Relaxed structures from a DFT study of interstitial N at the 1/2⟨111⟩ edge dislocation in Mo (Im-3m)

They can include metastable forms and reference structures, such as a clean host or a free molecule. Learned potentials proposed many of the starting structures, and made any amorphous part.

The defect in the dipole's cell (Mo609N), relaxed in PBEsol with the first 423 atoms held:
610
Lattice="39.4671 0 0 0.48 30.9928 -2.5555 0 0 7.6665" pbc="T T T"
Mo 0.737 15.525 -1.279
Mo 19.166 15.548 -1.276
Mo 3.352 15.666 -1.283
Mo 16.553 15.688 -1.271
Mo 5.978 15.79 -1.285
Mo 13.926 15.808 -1.269
Mo 8.623 15.868 -1.281
Mo 11.278 15.875 -1.274
Mo 0.596 20.058 -1.292
Mo 3.249 20.169 -1.292
Mo 16.651 20.191 -1.264
Mo 5.921 20.255 -1.288
Mo 8.605 20.305 -1.281
Mo 11.294 20.31 -1.274
Mo 13.979 20.27 -1.267
Mo 39.84 24.508 -1.276
Mo 3.116 24.606 -1.279
Mo 16.776 24.633 -1.279
Mo 5.853 24.684 -1.278
Mo 8.585 24.732 -1.278
Mo 11.314 24.739 -1.277
Mo 14.043 24.704 -1.277
Mo 39.632 28.833 -1.274
Mo 2.982 28.958 -1.275
Mo 16.897 29.002 -1.282
Mo 5.782 29.067 -1.276
Mo 8.563 29.141 -1.276
Mo 14.105 29.103 -1.283
Mo 11.332 29.156 -1.281
Mo 7.921 9.15 -0.061
Mo 0.536 0.027 -0.001
Mo 17.433 0.123 -0.001
Mo 3.369 0.162 -0.002
Mo 6.193 0.287 -0.003
Mo 14.602 0.259 -0.001
Mo 8.998 0.365 -0.001
Mo 11.792 0.355 -0.001
Mo 26 4.092 0.002
Mo 28.751 4.053 -0.001
Mo 31.499 4.063 -0.003
Mo 34.255 4.121 -0.004
Mo 23.237 4.174 0.003
Mo 37.024 4.211 -0.005
Mo 0.342 4.321 -0.009
Mo 20.457 4.281 0.006
Mo 3.151 4.448 -0.015
Mo 17.654 4.41 0.012
Mo 6.005 4.602 -0.018
Mo 14.806 4.567 0.015
Mo 11.882 4.737 0
Mo 8.942 4.756 -0.001
Mo 26.061 8.509 -0.007
Mo 28.769 8.474 -0.003
Mo 31.477 8.481 0.001
Mo 34.185 8.527 0.005
Mo 23.36 8.578 -0.009
Mo 36.887 8.604 0.007
Mo 20.668 8.673 -0.008
Mo 39.581 8.703 0.005
Mo 2.783 8.817 0
Mo 17.996 8.785 -0.003
Mo 15.368 8.926 0.015
Mo 5.402 8.957 -0.021
Mo 10.372 9.237 0.008
Mo 34.122 12.977 0.009
Mo 23.472 13.054 -0.015
Mo 36.768 13.08 0.011
Mo 20.845 13.179 -0.012
Mo 39.395 13.207 0.009
Mo 2.541 13.349 0.006
Mo 18.233 13.32 -0.008
Mo 5.145 13.5 0.004
Mo 15.631 13.474 -0.004
Mo 7.76 13.626 0.002
Mo 13.021 13.609 -0.001
Mo 10.391 13.67 0
Mo 39.271 17.75 -0.011
Mo 2.426 17.883 -0.013
Mo 18.353 17.864 0.012
Mo 5.066 17.995 -0.012
Mo 15.719 17.981 0.014
Mo 7.724 18.072 -0.007
Mo 10.396 18.096 0.002
Mo 13.065 18.064 0.01
Mo 2.286 22.367 -0.008
Mo 15.813 22.448 0.007
Mo 4.986 22.452 -0.007
Mo 7.693 22.509 -0.004
Mo 10.401 22.529 0.001
Mo 13.109 22.507 0.004
Mo 2.124 26.756 0.004
Mo 4.898 26.854 0.002
Mo 7.657 26.924 0.001
Mo 10.407 26.95 0
Mo 13.156 26.926 -0.003
Mo 15.914 26.857 -0.004
Mo 38.594 30.931 -0.001
Mo 12.836 9.119 0.058
Mo 4.847 6.682 1.25
Mo 7.726 6.818 1.226
Mo 33.362 1.905 1.274
Mo 22.242 2.038 1.281
Mo 36.157 2.006 1.274
Mo 38.969 2.127 1.272
Mo 19.421 2.17 1.283
Mo 2.33 2.26 1.269
Mo 16.58 2.319 1.285
Mo 5.179 2.408 1.269
Mo 8.033 2.543 1.271
Mo 13.721 2.477 1.281
Mo 10.875 2.571 1.279
Mo 25.12 6.316 1.276
Mo 27.85 6.268 1.276
Mo 30.578 6.262 1.276
Mo 33.309 6.298 1.277
Mo 22.385 6.396 1.278
Mo 36.044 6.367 1.277
Mo 19.643 6.496 1.283
Mo 38.785 6.46 1.275
Mo 2.066 6.567 1.267
Mo 16.886 6.612 1.296
Mo 14.068 6.742 1.31
Mo 11.056 6.852 1.3
Mo 27.882 10.699 1.27
Mo 30.571 10.69 1.277
Mo 33.258 10.725 1.284
Mo 22.534 10.842 1.262
Mo 25.2 10.752 1.264
Mo 35.934 10.801 1.29
Mo 38.594 10.906 1.29
Mo 1.764 11.03 1.288
Mo 19.887 10.957 1.265
Mo 17.268 11.093 1.27
Mo 4.369 11.178 1.281
Mo 14.681 11.264 1.281
Mo 6.945 11.353 1.271
Mo 12.107 11.42 1.286
Mo 9.524 11.462 1.274
Mo 38.463 15.43 1.279
Mo 20.036 15.499 1.276
Mo 1.608 15.573 1.275
Mo 17.425 15.642 1.284
Mo 4.225 15.71 1.271
Mo 6.857 15.822 1.271
Mo 14.804 15.772 1.287
Mo 9.509 15.879 1.276
Mo 12.163 15.86 1.284
Mo 1.477 20.097 1.264
Mo 4.138 20.201 1.263
Mo 14.872 20.248 1.29
Mo 17.538 20.157 1.291
Mo 6.814 20.276 1.27
Mo 9.502 20.311 1.276
Mo 12.19 20.302 1.284
Mo 1.288 24.542 1.279
Mo 4.029 24.635 1.277
Mo 17.689 24.604 1.276
Mo 6.765 24.704 1.276
Mo 9.495 24.739 1.278
Mo 12.223 24.732 1.278
Mo 14.953 24.684 1.278
Mo 1.106 28.876 1.282
Mo 3.917 28.997 1.28
Mo 17.833 28.961 1.272
Mo 6.712 29.097 1.28
Mo 12.255 29.145 1.275
Mo 15.033 29.074 1.272
Mo 9.486 29.154 1.278
Mo 37.95 4.246 2.55
Mo 1.275 4.361 2.545
Mo 4.096 4.495 2.539
Mo 6.971 4.659 2.537
Mo 26.964 8.493 2.55
Mo 21.564 8.639 2.547
Mo 24.26 8.552 2.547
Mo 6.254 9.014 2.521
Mo 8.748 9.203 2.507
Mo 24.353 13.019 2.54
Mo 21.718 13.135 2.542
Mo 19.102 13.271 2.546
Mo 0.676 17.796 2.544
Mo 3.303 17.923 2.542
Mo 5.95 18.025 2.544
Mo 0.491 22.3 2.548
Mo 3.185 22.398 2.547
Mo 5.887 22.475 2.549
Mo 1.48 0.072 2.554
Mo 18.378 0.075 2.554
Mo 4.312 0.206 2.554
Mo 15.544 0.216 2.554
Mo 7.13 0.321 2.553
Mo 12.727 0.331 2.556
Mo 9.93 0.373 2.554
Mo 24.16 4.143 2.558
Mo 26.917 4.074 2.557
Mo 29.666 4.051 2.554
Mo 32.417 4.078 2.552
Mo 35.176 4.148 2.552
Mo 21.386 4.243 2.561
Mo 18.592 4.365 2.566
Mo 15.761 4.51 2.57
Mo 12.871 4.684 2.567
Mo 9.923 4.78 2.555
Mo 29.671 8.472 2.554
Mo 32.38 8.492 2.558
Mo 35.087 8.55 2.561
Mo 37.787 8.635 2.562
Mo 1.008 8.739 2.56
Mo 18.882 8.746 2.551
Mo 3.665 8.86 2.552
Mo 16.235 8.876 2.562
Mo 13.665 9.045 2.599
Mo 11.18 9.222 2.593
Mo 32.348 12.93 2.561
Mo 35.006 13.008 2.566
Mo 37.646 13.12 2.566
Mo 0.801 13.253 2.564
Mo 3.409 13.399 2.561
Mo 16.498 13.422 2.551
Mo 6.015 13.547 2.559
Mo 13.892 13.569 2.553
Mo 8.635 13.652 2.557
Mo 11.269 13.661 2.556
Mo 16.6 17.945 2.569
Mo 13.952 18.041 2.567
Mo 8.614 18.086 2.55
Mo 11.287 18.092 2.56
Mo 16.712 22.421 2.562
Mo 8.596 22.52 2.553
Mo 11.304 22.526 2.557
Mo 14.012 22.491 2.56
Mo 39.732 26.682 2.562
Mo 3.05 26.791 2.558
Mo 16.837 26.826 2.55
Mo 5.819 26.882 2.557
Mo 8.574 26.938 2.556
Mo 11.323 26.948 2.554
Mo 14.074 26.907 2.552
Mo 36.706 30.841 2.555
Mo 39.539 30.976 2.555
Mo 34.292 1.935 3.829
Mo 23.177 1.997 3.836
Mo 37.092 2.045 3.829
Mo 20.364 2.124 3.837
Mo 0.443 2.17 3.827
Mo 3.277 2.308 3.824
Mo 17.53 2.267 3.84
Mo 14.674 2.425 3.839
Mo 6.132 2.458 3.825
Mo 8.98 2.568 3.826
Mo 11.822 2.555 3.837
Mo 26.031 6.296 3.831
Mo 28.759 6.262 3.831
Mo 31.488 6.269 3.831
Mo 34.22 6.318 3.832
Mo 23.297 6.366 3.832
Mo 36.957 6.397 3.832
Mo 0.233 6.494 3.828
Mo 20.558 6.461 3.835
Mo 2.987 6.605 3.816
Mo 17.809 6.572 3.845
Mo 5.788 6.724 3.801
Mo 8.73 6.847 3.791
Mo 26.093 10.73 3.821
Mo 28.778 10.691 3.827
Mo 31.467 10.697 3.834
Mo 34.152 10.747 3.842
Mo 23.421 10.809 3.817
Mo 36.823 10.834 3.845
Mo 20.767 10.916 3.819
Mo 39.476 10.945 3.845
Mo 18.138 11.045 3.824
Mo 2.636 11.076 3.842
Mo 5.231 11.236 3.833
Mo 15.54 11.203 3.832
Mo 7.805 11.399 3.826
Mo 12.967 11.376 3.841
Mo 10.387 11.468 3.835
Mo 36.719 15.337 3.837
Mo 20.905 15.451 3.829
Mo 39.334 15.478 3.833
Mo 2.48 15.62 3.828
Mo 18.296 15.595 3.837
Mo 15.679 15.732 3.841
Mo 5.101 15.752 3.825
Mo 7.739 15.848 3.828
Mo 13.045 15.837 3.841
Mo 10.394 15.881 3.835
Mo 39.184 20.016 3.82
Mo 2.362 20.134 3.819
Mo 5.028 20.23 3.821
Mo 15.762 20.221 3.846
Mo 7.709 20.293 3.827
Mo 10.398 20.313 3.834
Mo 13.085 20.288 3.841
Mo 2.202 24.575 3.833
Mo 4.942 24.661 3.832
Mo 7.675 24.72 3.832
Mo 10.405 24.741 3.833
Mo 13.133 24.72 3.833
Mo 15.864 24.66 3.832
Mo 38.689 28.789 3.839
Mo 2.045 28.918 3.836
Mo 18.771 28.919 3.827
Mo 4.851 29.034 3.835
Mo 15.964 29.04 3.828
Mo 7.638 29.122 3.835
Mo 13.179 29.128 3.829
Mo 10.409 29.159 3.832
Mo 15.018 6.695 3.86
Mo 12.106 6.833 3.881
Mo 19.324 0.027 5.11
Mo 2.425 0.117 5.11
Mo 5.254 0.248 5.109
Mo 16.488 0.17 5.109
Mo 8.065 0.348 5.109
Mo 13.663 0.298 5.111
Mo 10.86 0.369 5.109
Mo 25.081 4.116 5.113
Mo 27.834 4.061 5.111
Mo 30.582 4.054 5.108
Mo 33.335 4.097 5.107
Mo 22.313 4.207 5.115
Mo 36.099 4.179 5.106
Mo 19.526 4.322 5.119
Mo 38.878 4.283 5.103
Mo 2.211 4.403 5.099
Mo 5.047 4.546 5.093
Mo 16.71 4.458 5.126
Mo 13.843 4.626 5.127
Mo 7.948 4.712 5.099
Mo 10.895 4.772 5.108
Mo 25.16 8.528 5.103
Mo 27.866 8.482 5.106
Mo 30.574 8.474 5.11
Mo 33.283 8.508 5.114
Mo 22.462 8.607 5.102
Mo 35.988 8.576 5.117
Mo 19.774 8.708 5.104
Mo 38.685 8.668 5.117
Mo 1.898 8.776 5.114
Mo 17.114 8.829 5.112
Mo 4.54 8.907 5.101
Mo 14.512 8.981 5.139
Mo 7.095 9.082 5.061
Mo 9.574 9.234 5.087
Mo 33.236 12.951 5.118
Mo 35.888 13.042 5.121
Mo 22.594 13.093 5.096
Mo 19.972 13.224 5.099
Mo 38.521 13.163 5.121
Mo 1.672 13.3 5.119
Mo 4.277 13.45 5.115
Mo 17.365 13.37 5.104
Mo 14.762 13.523 5.107
Mo 6.886 13.59 5.114
Mo 12.146 13.64 5.111
Mo 9.513 13.667 5.112
Mo 38.4 17.703 5.101
Mo 1.55 17.84 5.099
Mo 17.478 17.906 5.124
Mo 4.184 17.96 5.098
Mo 14.837 18.013 5.123
Mo 6.836 18.051 5.101
Mo 9.504 18.094 5.109
Mo 12.177 18.081 5.118
Mo 1.388 22.334 5.103
Mo 4.085 22.426 5.103
Mo 17.611 22.392 5.118
Mo 6.79 22.494 5.105
Mo 9.499 22.527 5.11
Mo 12.207 22.519 5.113
Mo 14.913 22.471 5.117
Mo 1.196 26.72 5.116
Mo 3.974 26.824 5.113
Mo 17.761 26.792 5.105
Mo 6.739 26.905 5.112
Mo 9.491 26.947 5.111
Mo 12.239 26.94 5.108
Mo 14.993 26.884 5.107
Mo 37.65 30.886 5.111
Mo 20.75 30.972 5.11
Mo 12.011 9.179 5.168
Mo 6.746 6.771 6.35
Mo 35.223 1.969 6.385
Mo 21.304 2.08 6.392
Mo 38.03 2.085 6.383
Mo 1.385 2.214 6.382
Mo 18.477 2.218 6.394
Mo 4.227 2.357 6.38
Mo 15.628 2.372 6.396
Mo 7.084 2.505 6.384
Mo 12.77 2.521 6.391
Mo 9.927 2.575 6.386
Mo 24.209 6.34 6.387
Mo 26.94 6.28 6.386
Mo 29.668 6.26 6.387
Mo 32.398 6.281 6.387
Mo 35.132 6.341 6.387
Mo 21.472 6.427 6.389
Mo 37.871 6.428 6.387
Mo 1.149 6.53 6.381
Mo 18.727 6.533 6.397
Mo 3.913 6.644 6.367
Mo 15.956 6.653 6.412
Mo 13.098 6.794 6.433
Mo 9.837 6.851 6.375
Mo 26.987 10.712 6.378
Mo 29.674 10.688 6.385
Mo 32.363 10.709 6.392
Mo 24.31 10.779 6.374
Mo 35.044 10.772 6.399
Mo 21.649 10.878 6.373
Mo 37.71 10.868 6.401
Mo 0.888 10.987 6.401
Mo 19.011 11 6.377
Mo 3.505 11.125 6.396
Mo 16.403 11.146 6.383
Mo 6.089 11.297 6.385
Mo 13.826 11.325 6.396
Mo 8.665 11.438 6.381
Mo 11.248 11.452 6.396
Mo 37.592 15.383 6.391
Mo 29.687 19.523 -1.297
Mo 27.113 19.643 -1.312
Mo 32.282 19.589 -1.275
Mo 24.532 19.795 -1.295
Mo 34.848 19.763 -1.28
Mo 37.441 19.926 -1.288
Mo 21.934 19.952 -1.279
Mo 19.305 20.083 -1.268
Mo 25.041 24.312 -1.32
Mo 22.259 24.43 -1.296
Mo 37.087 24.399 -1.259
Mo 19.512 24.538 -1.283
Mo 31.092 28.435 -1.258
Mo 28.248 28.453 -1.269
Mo 25.386 28.591 -1.275
Mo 33.946 28.551 -1.262
Mo 22.537 28.737 -1.284
Mo 36.798 28.695 -1.268
Mo 19.708 28.876 -1.284
Mo 31.352 24.144 -1.2
Mo 27.939 24.21 -1.241
Mo 34.284 24.281 -1.238
Mo 28.891 21.786 -0.057
Mo 26.405 21.954 -0.083
Mo 28.784 12.907 -0.01
Mo 31.458 12.914 0.002
Mo 26.119 12.959 -0.016
Mo 28.8 17.33 -0.019
Mo 31.438 17.339 -0.011
Mo 26.178 17.428 -0.015
Mo 34.062 17.447 -0.007
Mo 23.572 17.573 -0.009
Mo 36.666 17.601 -0.008
Mo 20.97 17.726 0.002
Mo 33.825 21.987 0.037
Mo 23.831 22.123 -0.026
Mo 36.413 22.141 0.004
Mo 21.187 22.253 -0.003
Mo 39.066 22.264 -0.006
Mo 18.507 22.359 0.005
Mo 30.142 26.215 0.026
Mo 27.187 26.337 0.009
Mo 33.102 26.348 0.032
Mo 24.299 26.501 -0.016
Mo 35.978 26.509 0.022
Mo 21.476 26.637 -0.013
Mo 38.8 26.642 0.01
Mo 18.685 26.756 -0.008
Mo 30.144 30.63 0.006
Mo 27.347 30.678 0.005
Mo 32.944 30.681 0.007
Mo 24.526 30.789 0.002
Mo 35.765 30.799 0.002
Mo 21.693 30.926 0
Mo 31.337 21.776 0.071
Mo 27.973 19.565 1.241
Mo 25.382 19.72 1.245
Mo 25.958 24.259 1.228
Mo 30.588 1.848 1.279
Mo 25.04 1.929 1.281
Mo 27.819 1.859 1.282
Mo 27.908 15.14 1.263
Mo 30.563 15.115 1.272
Mo 25.267 15.227 1.26
Mo 33.216 15.176 1.282
Mo 35.848 15.29 1.283
Mo 22.647 15.356 1.267
Mo 30.568 19.498 1.257
Mo 33.142 19.636 1.282
Mo 35.71 19.82 1.271
Mo 22.8 19.904 1.272
Mo 20.183 20.04 1.284
Mo 38.312 19.971 1.265
Mo 28.911 24.139 1.341
Mo 32.353 24.19 1.344
Mo 35.227 24.322 1.31
Mo 23.174 24.391 1.254
Mo 38.008 24.436 1.288
Mo 20.425 24.503 1.269
Mo 29.195 28.439 1.285
Mo 26.342 28.537 1.281
Mo 32.039 28.461 1.295
Mo 34.896 28.596 1.29
Mo 23.485 28.687 1.274
Mo 37.746 28.743 1.286
Mo 20.647 28.83 1.271
Mo 27.188 21.826 2.424
Mo 27.006 12.935 2.541
Mo 29.676 12.903 2.549
Mo 29.684 17.32 2.544
Mo 27.051 17.39 2.543
Mo 32.321 17.361 2.549
Mo 24.443 17.529 2.547
Mo 34.932 17.497 2.55
Mo 37.534 17.652 2.547
Mo 29.74 21.677 2.532
Mo 24.681 22.074 2.521
Mo 22.067 22.212 2.549
Mo 25.25 26.448 2.544
Mo 22.412 26.593 2.542
Mo 19.612 26.719 2.547
Mo 21.839 17.677 2.554
Mo 19.227 17.819 2.564
Mo 32.178 21.847 2.622
Mo 34.686 22.041 2.577
Mo 37.294 22.186 2.554
Mo 19.402 22.324 2.559
Mo 31.124 26.237 2.573
Mo 28.179 26.341 2.574
Mo 34.068 26.404 2.584
Mo 36.924 26.556 2.572
Mo 31.075 30.636 2.563
Mo 25.467 30.746 2.559
Mo 28.281 30.65 2.561
Mo 33.881 30.716 2.561
Mo 22.638 30.879 2.555
N 28.588 23.203 3.247
Mo 28.744 1.848 3.837
Mo 25.969 1.898 3.838
Mo 31.512 1.862 3.833
Mo 28.792 15.123 3.822
Mo 31.448 15.129 3.832
Mo 26.144 15.192 3.814
Mo 34.097 15.207 3.839
Mo 23.518 15.309 3.819
Mo 28.829 19.537 3.813
Mo 31.42 19.546 3.829
Mo 26.254 19.689 3.806
Mo 33.993 19.701 3.836
Mo 23.669 19.852 3.823
Mo 36.573 19.875 3.825
Mo 21.06 19.997 3.837
Mo 18.422 20.12 3.845
Mo 26.916 24.231 3.779
Mo 24.101 24.357 3.811
Mo 21.339 24.466 3.82
Mo 38.925 24.474 3.839
Mo 18.6 24.572 3.83
Mo 27.294 28.497 3.844
Mo 32.989 28.498 3.848
Mo 24.436 28.638 3.833
Mo 35.848 28.646 3.845
Mo 21.592 28.783 3.826
Mo 30.355 24.114 3.908
Mo 33.331 24.236 3.884
Mo 36.164 24.36 3.858
Mo 30.154 28.432 3.855
Mo 28.11 21.9 4.999
Mo 27.894 12.92 5.099
Mo 30.568 12.904 5.109
Mo 25.234 12.985 5.094
Mo 30.563 17.326 5.101
Mo 27.924 17.357 5.097
Mo 33.192 17.405 5.105
Mo 25.31 17.478 5.1
Mo 35.799 17.549 5.105
Mo 22.708 17.627 5.107
Mo 20.1 17.773 5.117
Mo 25.569 22.019 5.054
Mo 35.541 22.097 5.124
Mo 22.956 22.171 5.099
Mo 38.177 22.226 5.108
Mo 20.297 22.29 5.112
Mo 29.171 26.229 5.139
Mo 26.219 26.405 5.115
Mo 35.026 26.458 5.134
Mo 23.351 26.55 5.097
Mo 37.865 26.6 5.125
Mo 20.542 26.678 5.1
Mo 29.212 30.634 5.117
Mo 26.409 30.709 5.116
Mo 32.01 30.655 5.12
Mo 23.581 30.835 5.111
Mo 34.821 30.755 5.114
Mo 30.555 21.711 5.182
Mo 32.999 21.916 5.161
Mo 32.137 26.304 5.15
Mo 29.665 1.842 6.392
Mo 26.894 1.876 6.394
Mo 32.435 1.88 6.387
Mo 24.108 1.963 6.392
Mo 29.678 15.116 6.38
Mo 32.334 15.149 6.39
Mo 27.024 15.161 6.37
Mo 34.973 15.247 6.394
Mo 24.392 15.268 6.371
Mo 21.775 15.402 6.38
